Relaxed structures: CaRuAsF

Films of CaRuAsF with (100) faces were cut to different thicknesses. Each has the bulk's composition, and bare surfaces. Indices refer to the conventional cell of the ordered crystal (P4/nmm). The in-plane lattice was held at the bulk's, and all atoms relaxed.

CaRuAsF (P4/nmm), relaxed in PBEsol (GPAW):
{"group": "P4/nmm", "origin": 2, "cell": {"a": 4.03, "c": 8.015}, "sites": [["As", "2c", 0.25, 0.25, 0.1669], ["Ca", "2c", 0.25, 0.25, 0.6519], ["F", "2b", 0.25, 0.75, 0.5], ["Ru", "2a", 0.25, 0.75, 0]]}

The (100) surface of CaRuAsF (P4/nmm), 4.0 Å film, relaxed in r2SCAN (VASP):
8
Lattice="4.0526 0 0 0 8.1093 0 0 0 15.0133" pbc="T T F"
As 0 0.969 6.187
F 2.026 4.386 6.602
Ru 2.026 7.973 6.591
Ca 0 5.437 6.948
Ca 2.026 2.673 8.066
Ru 0 0.136 8.422
F 0 3.723 8.412
As 2.026 7.141 8.827

The (100) surface of CaRuAsF (P4/nmm), 4.0 Å film, relaxed in PBEsol (GPAW):
8
Lattice="4.03 0 0 0 8.015 0 0 0 15.0133" pbc="T T F"
As 0 0.963 6.166
F 2.015 4.335 6.597
Ru 2.015 7.869 6.603
Ca 0 5.372 6.954
Ca 2.015 2.643 8.059
Ru 0 0.146 8.41
F 0 3.68 8.416
As 2.015 7.052 8.847

The (100) surface of CaRuAsF (P4/nmm), 6.0 Å film, relaxed in r2SCAN (VASP):
12
Lattice="4.0526 0 0 0 8.1093 0 0 0 17.0266" pbc="T T F"
As 0 1.205 6.388
Ru 2.026 0.037 6.558
F 2.026 4.213 6.562
Ca 0 5.271 6.633
Ru 0 0.049 8.513
Ca 2.026 2.781 8.513
F 0 3.968 8.513
As 2.026 6.77 8.513
Ca 0 5.271 10.394
Ru 2.026 0.037 10.468
F 2.026 4.213 10.464
As 0 1.205 10.638

The (100) surface of CaRuAsF (P4/nmm), 6.0 Å film, relaxed in PBEsol (GPAW):
12
Lattice="4.03 0 0 0 8.015 0 0 0 17.0266" pbc="T T F"
As 0 1.226 6.395
F 2.015 4.167 6.547
Ru 2.015 0.036 6.594
Ca 0 5.2 6.638
Ru 0 0.048 8.513
Ca 2.015 2.74 8.513
F 0 3.925 8.513
As 2.015 6.641 8.513
Ru 2.015 0.036 10.433
Ca 0 5.2 10.389
F 2.015 4.167 10.479
As 0 1.226 10.632

The (100) surface of CaRuAsF (P4/nmm), 8.1 Å film, relaxed in r2SCAN (VASP):
16
Lattice="4.0526 0 0 0 8.1093 0 0 0 19.0398" pbc="T T F"
As 0 1.157 6.355
Ru 2.026 8.082 6.51
F 2.026 4.219 6.558
Ca 0 5.299 6.656
Ca 2.026 2.806 8.418
Ru 0 0.027 8.475
F 0 4.024 8.544
As 2.026 6.792 8.531
As 0 1.317 10.509
F 2.026 4.085 10.496
Ca 0 5.304 10.621
Ru 2.026 8.082 10.565
Ca 2.026 2.81 12.384
Ru 0 0.027 12.53
F 0 3.89 12.482
As 2.026 6.953 12.685

The (100) surface of CaRuAsF (P4/nmm), 8.1 Å film, relaxed in PBEsol (GPAW):
16
Lattice="4.03 0 0 0 8.015 0 0 0 19.0398" pbc="T T F"
As 0 1.153 6.359
F 2.015 4.166 6.549
Ru 2.015 7.978 6.53
Ca 0 5.233 6.663
Ca 2.015 2.769 8.415
Ru 0 0.026 8.484
F 0 3.975 8.538
As 2.015 6.678 8.541
As 0 1.337 10.499
F 2.015 4.04 10.502
Ca 0 5.246 10.625
Ru 2.015 7.989 10.556
Ca 2.015 2.782 12.377
Ru 0 0.037 12.51
F 0 3.849 12.491
As 2.015 6.862 12.68
